Relaxed structures from a DFT study of these cases:
- the reaction C5H7O2* + H2 → Hacac + H* at a full inhibitor layer of acetylacetone (enol) (bound by Hacac + OH* → C5H7O2* + H2O; 2.8 per nm²) on Cu2O(100) with 5.6 bridging OH per nm² (a model of copper's native oxide)
- H2 adsorbed on a full inhibitor layer of acetylacetone (enol) (bound by Hacac + OH* → C5H7O2* + H2O; 2.8 per nm²) on Cu2O(100) with 5.6 bridging OH per nm² (a model of copper's native oxide)

They can include metastable forms and reference structures, such as a clean host or a free molecule. Learned potentials proposed many of the starting structures, and made any amorphous part.

A slab (C20Cu64H40O44), relaxed in r2SCAN+rVV10 with the first 56 atoms held:
168
Lattice="11.9648 0 0 0 11.9648 0 0 0 30" pbc="T T F"
H 2.984 0.804 6.008
H 8.967 0.816 6.012
H 5.975 3.802 6.002
H 11.955 3.81 6.005
H 2.991 6.791 6.003
H 8.97 6.787 6
H 5.982 9.79 6.003
H 11.963 9.783 6.015
O 5.976 2.989 6.521
O 11.957 2.994 6.521
O 2.989 5.976 6.522
O 8.971 5.975 6.521
O 5.98 8.975 6.521
O 11.962 8.967 6.53
O 2.984 11.954 6.526
O 8.966 11.963 6.525
Cu 1.565 0.014 7.71
Cu 4.402 0.014 7.711
Cu 7.549 0.019 7.712
Cu 10.384 0.017 7.71
Cu 1.411 3.013 7.706
Cu 4.558 3.011 7.706
Cu 7.394 3.013 7.707
Cu 10.54 3.014 7.707
Cu 1.57 6.001 7.707
Cu 4.406 5.999 7.709
Cu 7.552 5.999 7.706
Cu 10.388 6.001 7.708
Cu 1.416 8.988 7.714
Cu 4.563 8.997 7.707
Cu 7.397 8.995 7.708
Cu 10.542 8.988 7.713
O 5.975 0.001 8.656
O 2.984 2.989 8.651
O 8.967 2.991 8.653
O 5.98 5.982 8.652
O 11.962 5.983 8.652
O 2.992 8.972 8.655
O 8.968 8.971 8.656
O 11.957 11.963 8.655
Cu 2.983 1.487 9.713
Cu 5.978 1.505 9.71
Cu 8.969 1.488 9.714
Cu 11.959 1.503 9.708
Cu 2.985 4.491 9.708
Cu 5.98 4.481 9.716
Cu 8.97 4.493 9.71
Cu 11.96 4.482 9.714
Cu 2.989 7.469 9.715
Cu 5.978 7.486 9.708
Cu 8.969 7.469 9.718
Cu 11.961 7.485 9.71
Cu 2.986 10.476 9.71
Cu 5.977 10.463 9.717
Cu 8.969 10.476 9.71
Cu 11.958 10.46 9.715
O 6.039 2.99 10.79
O 11.902 2.989 10.787
O 2.924 5.977 10.788
O 9.041 5.978 10.79
O 0.053 8.97 10.791
O 5.922 8.97 10.79
O 3.054 11.962 10.789
O 8.907 11.963 10.79
Cu 4.518 2.953 11.819
Cu 7.52 5.94 11.818
Cu 4.415 5.971 11.849
Cu 10.499 8.933 11.824
Cu 1.534 11.92 11.819
Cu 1.426 2.978 11.851
Cu 7.521 2.981 11.887
Cu 10.476 2.991 11.946
Cu 10.52 5.965 11.892
Cu 1.537 8.968 11.886
Cu 4.494 8.976 11.945
Cu 7.41 8.962 11.855
Cu 4.534 11.948 11.889
Cu 10.397 11.954 11.851
Cu 7.484 0.001 11.951
Cu 1.503 5.981 11.95
O 2.977 2.956 12.822
O 5.972 5.942 12.81
O 8.959 8.937 12.829
O 11.953 11.919 12.813
O 8.983 2.978 13.002
O 0.014 5.958 13.013
O 3 8.965 13.002
O 5.993 11.941 13.011
Cu 3.033 1.42 13.822
Cu 0.099 1.518 13.762
Cu 6 4.409 13.813
Cu 3.077 4.521 13.771
Cu 9.015 7.399 13.826
Cu 6.078 7.504 13.763
Cu 0.008 10.386 13.818
Cu 9.058 10.502 13.779
Cu 5.98 1.598 13.886
Cu 8.989 4.593 13.893
Cu 11.952 7.58 13.89
Cu 3.011 10.579 13.893
Cu 8.964 1.428 14.037
Cu 0.011 4.408 14.048
Cu 2.983 7.414 14.037
Cu 5.99 10.392 14.048
O 6.02 3.046 15.048
O 3.075 0.059 15.059
O 0.14 2.829 15.099
O 3.114 5.842 15.099
O 9.053 6.036 15.061
O 6.12 8.814 15.101
O 0.023 9.025 15.055
O 9.092 11.825 15.106
H 3.975 0.037 15.443
H 6.916 3.026 15.442
H 9.953 6.011 15.445
H 0.918 9.003 15.45
O 8.573 2.521 15.917
O 11.607 5.485 15.946
O 2.578 8.497 15.918
O 5.626 11.471 15.946
H 11.685 0.53 16.28
H 2.695 3.566 16.331
H 5.711 6.515 16.284
H 8.673 9.552 16.342
H 1.425 0.908 16.416
C 0.146 2.607 16.384
H 4.408 3.927 16.407
C 3.144 5.639 16.386
H 7.414 6.9 16.419
C 6.129 8.594 16.386
H 10.384 9.914 16.424
C 9.119 11.625 16.394
C 0.43 1.198 16.779
C 3.428 4.234 16.796
C 6.419 7.186 16.782
C 9.403 10.221 16.808
C 8.629 2.019 17.066
C 11.622 4.958 17.086
C 2.646 7.993 17.066
C 5.639 10.944 17.086
C 8.924 0.659 17.333
C 11.897 3.59 17.336
C 2.95 6.635 17.329
C 5.913 9.577 17.337
H 0.363 1.051 17.856
H 3.393 4.105 17.876
H 6.353 7.04 17.859
H 9.364 10.096 17.889
H 4.314 0.289 18.111
H 8.884 3.86 18.103
H 10.335 6.324 18.087
H 2.899 9.832 18.106
H 6.011 0.723 18.242
C 8.319 2.934 18.224
H 7.258 3.199 18.179
C 2.338 8.904 18.227
H 1.276 9.166 18.188
C 11.309 5.858 18.254
H 0.082 6.663 18.276
C 5.318 11.844 18.253
H 8.974 0.355 18.371
H 11.917 3.267 18.368
H 3.007 6.329 18.365
H 5.936 9.255 18.369
H 8.532 2.488 19.194
H 11.307 5.338 19.211
H 2.558 8.456 19.196
H 5.37 11.337 19.216

A slab (C20Cu64H42O44), relaxed in r2SCAN+rVV10 with the first 56 atoms held:
170
Lattice="11.9648 0 0 0 11.9648 0 0 0 30" pbc="T T F"
H 2.984 0.804 6.008
H 8.967 0.816 6.012
H 5.975 3.802 6.002
H 11.955 3.81 6.005
H 2.991 6.791 6.003
H 8.97 6.787 6
H 5.982 9.79 6.003
H 11.963 9.783 6.015
O 5.976 2.989 6.521
O 11.957 2.994 6.521
O 2.989 5.976 6.522
O 8.971 5.975 6.521
O 5.98 8.975 6.521
O 11.962 8.967 6.53
O 2.984 11.954 6.526
O 8.966 11.963 6.525
Cu 1.565 0.014 7.71
Cu 4.402 0.014 7.711
Cu 7.549 0.019 7.712
Cu 10.384 0.017 7.71
Cu 1.411 3.013 7.706
Cu 4.558 3.011 7.706
Cu 7.394 3.013 7.707
Cu 10.54 3.014 7.707
Cu 1.57 6.001 7.707
Cu 4.406 5.999 7.709
Cu 7.552 5.999 7.706
Cu 10.388 6.001 7.708
Cu 1.416 8.988 7.714
Cu 4.563 8.997 7.707
Cu 7.397 8.995 7.708
Cu 10.542 8.988 7.713
O 5.975 0.001 8.656
O 2.984 2.989 8.651
O 8.967 2.991 8.653
O 5.98 5.982 8.652
O 11.962 5.983 8.652
O 2.992 8.972 8.655
O 8.968 8.971 8.656
O 11.957 11.963 8.655
Cu 2.983 1.487 9.713
Cu 5.978 1.505 9.71
Cu 8.969 1.488 9.714
Cu 11.959 1.503 9.708
Cu 2.985 4.491 9.708
Cu 5.98 4.481 9.716
Cu 8.97 4.493 9.71
Cu 11.96 4.482 9.714
Cu 2.989 7.469 9.715
Cu 5.978 7.486 9.708
Cu 8.969 7.469 9.718
Cu 11.961 7.485 9.71
Cu 2.986 10.476 9.71
Cu 5.977 10.463 9.717
Cu 8.969 10.476 9.71
Cu 11.958 10.46 9.715
O 6.053 2.991 10.79
O 11.886 2.99 10.786
O 2.942 5.977 10.789
O 9.023 5.977 10.791
O 0.072 8.97 10.791
O 5.912 8.971 10.789
O 3.032 11.962 10.789
O 8.923 11.962 10.79
Cu 4.527 2.949 11.812
Cu 1.414 2.979 11.844
Cu 7.507 5.948 11.829
Cu 10.515 8.932 11.818
Cu 7.406 8.965 11.845
Cu 1.518 11.924 11.829
Cu 7.489 0.007 11.937
Cu 7.528 2.975 11.897
Cu 1.509 5.984 11.938
Cu 4.429 5.973 11.856
Cu 10.51 5.977 11.881
Cu 1.55 8.957 11.896
Cu 10.406 11.948 11.862
Cu 4.52 11.962 11.878
Cu 10.47 2.992 11.956
Cu 4.493 8.978 11.956
O 2.975 2.944 12.797
O 5.972 5.958 12.841
O 8.964 8.933 12.804
O 11.949 11.92 12.846
O 5.989 0.005 12.983
O 8.984 2.962 13.022
O 0.012 5.976 12.989
O 3.007 8.953 13.022
Cu 3.1 4.51 13.742
Cu 2.992 1.416 13.808
Cu 0.073 1.528 13.785
Cu 6.02 4.415 13.831
Cu 8.985 7.402 13.81
Cu 6.052 7.526 13.788
Cu 0.059 10.38 13.839
Cu 9.077 10.489 13.766
Cu 5.988 1.613 13.886
Cu 8.961 4.589 13.89
Cu 0.04 7.581 13.897
Cu 2.979 10.579 13.892
Cu 11.949 4.422 14.02
Cu 5.969 10.421 14.019
Cu 8.992 1.411 14.058
Cu 3.018 7.402 14.056
O 9.001 6.041 15.046
O 3.008 0.063 15.054
O 0.103 2.862 15.101
O 6.047 3.048 15.063
O 3.146 5.811 15.09
O 6.091 8.864 15.099
O 0.114 9.015 15.074
O 9.119 11.793 15.107
H 3.905 0.049 15.446
H 9.897 6.022 15.438
H 6.944 3.017 15.452
H 1.015 8.993 15.453
O 11.565 5.533 15.89
O 5.582 11.539 15.887
O 8.588 2.473 15.954
O 2.678 8.462 15.971
H 2.705 3.496 16.198
H 11.663 0.601 16.346
H 8.747 9.484 16.295
H 1.407 0.97 16.446
C 0.137 2.676 16.391
H 4.399 3.866 16.433
C 3.128 5.57 16.371
H 5.675 6.619 16.414
H 7.396 6.959 16.391
C 6.151 8.687 16.389
H 10.445 9.894 16.416
C 9.136 11.571 16.391
C 3.388 4.151 16.749
C 0.421 1.275 16.817
C 6.441 7.289 16.82
C 9.448 10.167 16.786
C 11.638 5.046 17.044
C 5.679 11.056 17.041
C 8.614 1.949 17.094
C 2.671 7.918 17.102
C 8.907 0.585 17.344
C 11.922 3.685 17.322
C 2.916 6.541 17.334
C 5.984 9.7 17.318
H 3.263 3.981 17.817
H 0.369 1.156 17.898
H 6.463 7.192 17.904
H 9.394 10.022 17.864
H 5.827 0.998 17.98
H 11.816 6.943 17.992
H 7.358 3.36 18.074
H 1.423 9.321 18.103
C 5.398 0.019 18.196
C 11.354 5.976 18.196
H 10.273 6.138 18.249
H 4.314 0.151 18.274
C 8.305 2.848 18.264
H 9.077 3.619 18.32
C 2.369 8.804 18.284
H 3.143 9.572 18.349
H 8.937 0.263 18.376
H 0.021 3.393 18.362
H 2.908 6.2 18.361
H 6.071 9.413 18.358
H 5.263 5.235 19.109
H 5.772 11.607 19.148
H 8.252 2.316 19.214
H 11.696 5.587 19.155
H 2.315 8.259 19.226
H 5.476 4.915 19.745

A slab (C20Cu64H42O44), relaxed in r2SCAN+rVV10 with the first 56 atoms held:
170
Lattice="11.9648 0 0 0 11.9648 0 0 0 30" pbc="T T F"
H 2.984 0.804 6.008
H 8.967 0.816 6.012
H 5.975 3.802 6.002
H 11.955 3.81 6.005
H 2.991 6.791 6.003
H 8.97 6.787 6
H 5.982 9.79 6.003
H 11.963 9.783 6.015
O 5.976 2.989 6.521
O 11.957 2.994 6.521
O 2.989 5.976 6.522
O 8.971 5.975 6.521
O 5.98 8.975 6.521
O 11.962 8.967 6.53
O 2.984 11.954 6.526
O 8.966 11.963 6.525
Cu 1.565 0.014 7.71
Cu 4.402 0.014 7.711
Cu 7.549 0.019 7.712
Cu 10.384 0.017 7.71
Cu 1.411 3.013 7.706
Cu 4.558 3.011 7.706
Cu 7.394 3.013 7.707
Cu 10.54 3.014 7.707
Cu 1.57 6.001 7.707
Cu 4.406 5.999 7.709
Cu 7.552 5.999 7.706
Cu 10.388 6.001 7.708
Cu 1.416 8.988 7.714
Cu 4.563 8.997 7.707
Cu 7.397 8.995 7.708
Cu 10.542 8.988 7.713
O 5.975 0.001 8.656
O 2.984 2.989 8.651
O 8.967 2.991 8.653
O 5.98 5.982 8.652
O 11.962 5.983 8.652
O 2.992 8.972 8.655
O 8.968 8.971 8.656
O 11.957 11.963 8.655
Cu 2.983 1.487 9.713
Cu 5.978 1.505 9.71
Cu 8.969 1.488 9.714
Cu 11.959 1.503 9.708
Cu 2.985 4.491 9.708
Cu 5.98 4.481 9.716
Cu 8.97 4.493 9.71
Cu 11.96 4.482 9.714
Cu 2.989 7.469 9.715
Cu 5.978 7.486 9.708
Cu 8.969 7.469 9.718
Cu 11.961 7.485 9.71
Cu 2.986 10.476 9.71
Cu 5.977 10.463 9.717
Cu 8.969 10.476 9.71
Cu 11.958 10.46 9.715
O 6.013 2.99 10.789
O 11.922 2.988 10.786
O 2.894 5.977 10.79
O 9.067 5.979 10.794
O 0.043 8.968 10.793
O 5.949 8.97 10.792
O 3.067 11.963 10.786
O 8.884 11.963 10.784
Cu 4.499 2.968 11.829
Cu 4.396 5.981 11.837
Cu 7.534 5.951 11.807
Cu 10.499 8.928 11.841
Cu 1.539 11.908 11.801
Cu 10.382 11.938 11.829
Cu 1.44 2.977 11.857
Cu 7.504 3.009 11.87
Cu 10.482 3.003 11.924
Cu 10.531 5.954 11.922
Cu 7.43 8.95 11.87
Cu 1.537 8.958 11.874
Cu 4.509 8.974 11.933
Cu 4.54 11.947 11.896
Cu 7.468 0.01 11.953
Cu 1.484 5.969 11.971
O 5.969 5.962 12.775
O 11.945 11.875 12.773
O 2.973 2.976 12.855
O 8.97 8.924 12.863
O 8.979 3.036 12.962
O 3.008 8.964 12.979
O 5.99 11.944 13.028
O 0.014 5.925 13.067
Cu 0.112 1.489 13.697
Cu 3.046 1.423 13.828
Cu 5.95 4.44 13.792
Cu 3.019 4.541 13.809
Cu 6.074 7.492 13.772
Cu 0.04 10.359 13.8
Cu 8.998 10.518 13.773
Cu 5.938 1.616 13.878
Cu 9.025 4.619 13.906
Cu 9.073 7.392 13.866
Cu 0.026 7.559 13.917
Cu 3.022 10.574 13.877
Cu 8.919 1.479 13.978
Cu 2.985 7.436 14.039
Cu 0.025 4.379 14.112
Cu 6.024 10.385 14.053
O 3.089 0.047 15.049
O 5.947 3.078 15.026
O 0.163 2.747 15.085
O 3.042 5.88 15.12
O 9.115 6.033 15.105
O 6.144 8.8 15.104
O 0.09 9.019 15.061
O 9.012 11.888 15.056
H 3.984 0.016 15.442
H 6.841 3.067 15.425
H 0.988 9.011 15.446
H 10.005 5.982 15.507
O 8.514 2.606 15.844
O 2.675 8.582 15.933
O 5.628 11.454 15.945
H 11.687 0.365 16.073
O 11.609 5.339 16.086
H 5.812 6.509 16.316
H 8.686 9.64 16.343
C 9.092 11.722 16.347
H 1.409 0.738 16.355
C 0.126 2.435 16.35
H 2.567 3.661 16.421
H 4.305 3.918 16.395
C 3.14 5.701 16.409
H 7.515 6.907 16.413
C 6.215 8.593 16.389
H 10.39 10.046 16.365
C 0.389 1.002 16.665
C 3.367 4.288 16.829
C 6.525 7.191 16.791
C 9.414 10.334 16.774
C 8.62 2.127 16.999
C 2.86 8.1 17.077
C 5.713 10.942 17.088
C 11.588 4.734 17.187
C 8.93 0.772 17.274
C 3.076 6.722 17.339
C 6.038 9.585 17.337
C 11.851 3.352 17.355
H 11.683 8.54 17.412
H 0.247 0.782 17.721
H 8.737 4.043 17.92
H 3.385 4.179 17.912
H 6.482 7.056 17.871
H 2.943 10.062 17.912
H 9.42 10.222 17.857
H 4.468 0.368 18.11
C 8.34 3.055 18.153
H 10.438 6.211 18.213
H 11.592 8.566 18.15
H 9.03 0.486 18.313
H 6.191 0.669 18.276
H 7.254 3.158 18.256
C 2.814 9.038 18.258
C 5.434 11.845 18.262
H 11.834 2.963 18.365
C 11.274 5.541 18.421
H 3.215 6.434 18.373
H 6.121 9.277 18.37
H 0.173 6.171 18.648
H 1.838 8.956 18.742
H 3.574 8.791 19
H 8.744 2.694 19.099
H 5.436 11.322 19.218
H 11.049 4.918 19.285

A slab (C15Cu64H34O42), relaxed in r2SCAN+rVV10 with the first 56 atoms held:
155
Lattice="11.9648 0 0 0 11.9648 0 0 0 30" pbc="T T F"
H 2.984 0.804 6.008
H 8.967 0.816 6.012
H 5.975 3.802 6.002
H 11.955 3.81 6.005
H 2.991 6.791 6.003
H 8.97 6.787 6
H 5.982 9.79 6.003
H 11.963 9.783 6.015
O 5.976 2.989 6.521
O 11.957 2.994 6.521
O 2.989 5.976 6.522
O 8.971 5.975 6.521
O 5.98 8.975 6.521
O 11.962 8.967 6.53
O 2.984 11.954 6.526
O 8.966 11.963 6.525
Cu 1.565 0.014 7.71
Cu 4.402 0.014 7.711
Cu 7.549 0.019 7.712
Cu 10.384 0.017 7.71
Cu 1.411 3.013 7.706
Cu 4.558 3.011 7.706
Cu 7.394 3.013 7.707
Cu 10.54 3.014 7.707
Cu 1.57 6.001 7.707
Cu 4.406 5.999 7.709
Cu 7.552 5.999 7.706
Cu 10.388 6.001 7.708
Cu 1.416 8.988 7.714
Cu 4.563 8.997 7.707
Cu 7.397 8.995 7.708
Cu 10.542 8.988 7.713
O 5.975 0.001 8.656
O 2.984 2.989 8.651
O 8.967 2.991 8.653
O 5.98 5.982 8.652
O 11.962 5.983 8.652
O 2.992 8.972 8.655
O 8.968 8.971 8.656
O 11.957 11.963 8.655
Cu 2.983 1.487 9.713
Cu 5.978 1.505 9.71
Cu 8.969 1.488 9.714
Cu 11.959 1.503 9.708
Cu 2.985 4.491 9.708
Cu 5.98 4.481 9.716
Cu 8.97 4.493 9.71
Cu 11.96 4.482 9.714
Cu 2.989 7.469 9.715
Cu 5.978 7.486 9.708
Cu 8.969 7.469 9.718
Cu 11.961 7.485 9.71
Cu 2.986 10.476 9.71
Cu 5.977 10.463 9.717
Cu 8.969 10.476 9.71
Cu 11.958 10.46 9.715
O 0.023 2.986 10.798
O 5.916 2.989 10.796
O 2.954 5.977 10.773
O 8.991 5.979 10.774
O 0.076 8.974 10.797
O 5.952 8.971 10.794
O 2.986 11.962 10.795
O 8.984 11.961 10.791
Cu 7.442 2.975 11.836
Cu 4.475 5.945 11.797
Cu 7.5 5.926 11.833
Cu 1.458 5.971 11.839
Cu 10.475 5.976 11.847
Cu 4.508 11.952 11.835
Cu 1.498 0 11.877
Cu 7.516 0.007 11.893
Cu 10.438 0.002 11.912
Cu 4.43 3.004 11.902
Cu 10.512 2.998 11.894
Cu 1.561 8.93 11.899
Cu 4.522 8.944 11.95
Cu 10.536 8.941 11.852
Cu 7.441 8.964 11.87
Cu 1.446 3.017 11.965
O 5.977 5.922 12.846
O 8.964 2.977 12.868
O 11.949 5.967 12.92
O 8.994 8.923 12.854
O 5.998 11.935 12.908
O 11.959 11.956 12.941
O 2.951 3.069 13.019
O 3.032 8.866 13.024
Cu 2.989 7.136 13.731
Cu 3.111 1.44 13.84
Cu 5.935 1.577 13.823
Cu 5.955 4.385 13.843
Cu 3.014 4.781 13.759
Cu 9.018 7.369 13.831
Cu 6.104 7.483 13.79
Cu 8.997 10.478 13.818
Cu 9 1.424 13.902
Cu 11.949 1.551 13.912
Cu 11.922 4.395 13.927
Cu 8.993 4.54 13.852
Cu 0.15 7.525 13.898
Cu 0.183 10.377 13.856
Cu 3.091 10.495 13.857
Cu 6.085 10.396 13.966
H 3.047 5.971 14.784
O 5.923 2.988 15.026
O 9.049 5.975 15.031
O 3.21 11.952 14.976
O 6.158 8.842 15.069
O 0.323 8.975 15.057
O 9.046 11.868 15.058
O 0.02 2.937 15.169
H 6.803 2.953 15.447
H 9.936 5.953 15.437
H 1.226 8.975 15.401
H 4.11 11.94 15.36
O 8.563 2.587 15.722
O 11.718 5.676 15.767
O 5.792 11.541 15.818
H 1.823 1.158 16.196
C 0.634 2.931 16.33
H 10.677 10.092 16.271
C 9.398 11.801 16.316
H 5.566 6.672 16.449
H 7.314 6.837 16.357
C 6.244 8.68 16.361
H 8.981 9.738 16.568
C 0.525 5.399 16.72
H 0.185 0.916 16.788
C 1.045 1.591 16.835
C 9.071 2.264 16.825
C 6.412 7.268 16.81
C 9.784 10.445 16.8
H 1.986 6.901 16.963
C 5.958 11.089 16.978
C 0.903 4.074 17.059
C 9.441 0.934 17.157
C 6.188 9.721 17.273
H 9.899 4.133 17.367
C 1.105 6.541 17.508
H 0.39 7.361 17.556
C 9.28 3.361 17.831
H 6.534 0.946 17.902
H 1.412 1.641 17.859
H 6.47 7.189 17.895
H 9.971 10.434 17.873
H 1.483 3.938 17.962
C 5.867 0.108 18.113
H 4.851 0.511 18.144
H 8.317 3.825 18.059
H 9.805 0.754 18.16
H 6.3 9.45 18.313
H 1.425 6.245 18.507
H 9.75 3.02 18.752
H 6.11 11.637 19.08

A slab (C15Cu64H34O42), relaxed in r2SCAN+rVV10 with the first 56 atoms held:
155
Lattice="11.9648 0 0 0 11.9648 0 0 0 30" pbc="T T F"
H 2.984 0.804 6.008
H 8.967 0.816 6.012
H 5.975 3.802 6.002
H 11.955 3.81 6.005
H 2.991 6.791 6.003
H 8.97 6.787 6
H -0.001 9.783 6.015
H 5.982 9.79 6.003
O 5.976 2.989 6.521
O 11.957 2.994 6.521
O 2.989 5.976 6.522
O 8.971 5.975 6.521
O 5.98 8.975 6.521
O 11.962 8.967 6.53
O 2.984 11.954 6.526
O 8.966 11.963 6.525
Cu 1.565 0.014 7.71
Cu 4.402 0.014 7.711
Cu 7.549 0.019 7.712
Cu 10.384 0.017 7.71
Cu 1.411 3.013 7.706
Cu 4.558 3.011 7.706
Cu 7.394 3.013 7.707
Cu 10.54 3.014 7.707
Cu 1.57 6.001 7.706
Cu 4.406 5.999 7.708
Cu 7.552 5.999 7.706
Cu 10.388 6.001 7.708
Cu 1.416 8.988 7.714
Cu 4.563 8.997 7.706
Cu 7.397 8.995 7.708
Cu 10.542 8.988 7.713
O 5.975 0.001 8.656
O 2.984 2.988 8.651
O 8.967 2.99 8.653
O 5.98 5.982 8.652
O 11.962 5.983 8.652
O 2.992 8.972 8.655
O 8.968 8.971 8.656
O 11.957 11.963 8.655
Cu 2.983 1.487 9.714
Cu 5.978 1.505 9.71
Cu 8.969 1.488 9.714
Cu 11.958 1.503 9.708
Cu 2.985 4.491 9.708
Cu 5.98 4.481 9.716
Cu 8.97 4.493 9.71
Cu 11.96 4.482 9.714
Cu 2.989 7.469 9.715
Cu 5.978 7.486 9.708
Cu 8.969 7.469 9.718
Cu 11.961 7.485 9.71
Cu 2.986 10.476 9.71
Cu 5.977 10.464 9.717
Cu 8.969 10.476 9.71
Cu 11.958 10.46 9.715
O 0.019 2.986 10.797
O 5.917 2.988 10.796
O 2.952 5.977 10.772
O 8.994 5.979 10.774
O 0.078 8.974 10.797
O 5.944 8.972 10.794
O 2.993 11.962 10.795
O 8.981 11.961 10.79
Cu 7.442 2.979 11.839
Cu 4.471 5.944 11.797
Cu 7.501 5.92 11.83
Cu 1.456 5.971 11.838
Cu 10.535 8.937 11.847
Cu 4.513 11.951 11.838
Cu 7.515 0.005 11.894
Cu 10.437 -0.001 11.908
Cu 4.429 3.001 11.9
Cu 10.508 3 11.895
Cu 10.476 5.982 11.851
Cu 1.56 8.932 11.904
Cu 7.436 8.961 11.865
Cu 1.504 11.963 11.875
Cu 1.442 3.016 11.963
Cu 4.517 8.94 11.953
O 5.976 5.914 12.841
O 8.991 8.915 12.846
O 8.963 2.983 12.872
O 11.95 5.974 12.924
O 6.001 11.934 12.915
O 11.962 11.956 12.933
O 2.947 3.064 13.015
O 3.03 8.863 13.03
Cu 2.984 7.131 13.731
Cu 3.116 1.437 13.839
Cu 5.935 1.578 13.826
Cu 5.95 4.38 13.844
Cu 3.012 4.775 13.756
Cu 9.01 7.366 13.83
Cu 6.114 7.475 13.784
Cu 9.002 10.474 13.805
Cu 8.999 1.429 13.903
Cu 11.929 1.553 13.9
Cu 11.91 4.4 13.927
Cu 8.994 4.546 13.857
Cu 0.15 7.532 13.902
Cu 0.179 10.381 13.855
Cu 3.101 10.493 13.861
Cu 6.089 10.392 13.969
H 3.046 5.964 14.782
O 5.918 2.987 15.031
O 9.046 5.979 15.039
O 9.05 11.865 15.047
O 3.223 11.951 14.979
O 6.166 8.832 15.065
O 0.318 8.982 15.061
O 0 2.936 15.163
H 9.932 5.959 15.445
H 1.221 8.986 15.407
H 4.124 11.942 15.359
H 6.799 2.953 15.452
O 8.554 2.581 15.728
O 11.723 5.678 15.769
O 5.812 11.531 15.824
H 1.806 1.147 16.179
C 0.62 2.922 16.32
H 10.657 10.076 16.272
C 9.384 11.789 16.308
H 5.53 6.662 16.425
H 7.281 6.807 16.352
C 6.231 8.662 16.358
H 8.955 9.726 16.539
C 0.525 5.39 16.722
H 0.165 0.905 16.762
C 1.025 1.578 16.818
C 9.053 2.249 16.831
C 6.379 7.245 16.799
C 9.757 10.428 16.79
H 1.989 6.887 16.975
C 5.947 11.068 16.985
C 0.895 4.061 17.054
C 9.421 0.917 17.157
C 6.166 9.697 17.274
H 9.926 4.087 17.407
C 1.109 6.523 17.52
H 0.395 7.344 17.578
H 1.389 1.619 17.844
C 9.259 3.34 17.846
H 6.508 0.913 17.942
H 6.425 7.157 17.883
H 9.925 10.408 17.866
H 8.306 3.839 18.033
H 1.474 3.917 17.956
C 5.828 0.079 18.124
H 4.815 0.49 18.126
H 9.773 0.73 18.162
H 6.254 9.418 18.315
H 1.432 6.217 18.514
H 9.683 2.983 18.784
H 6.039 11.598 19.095
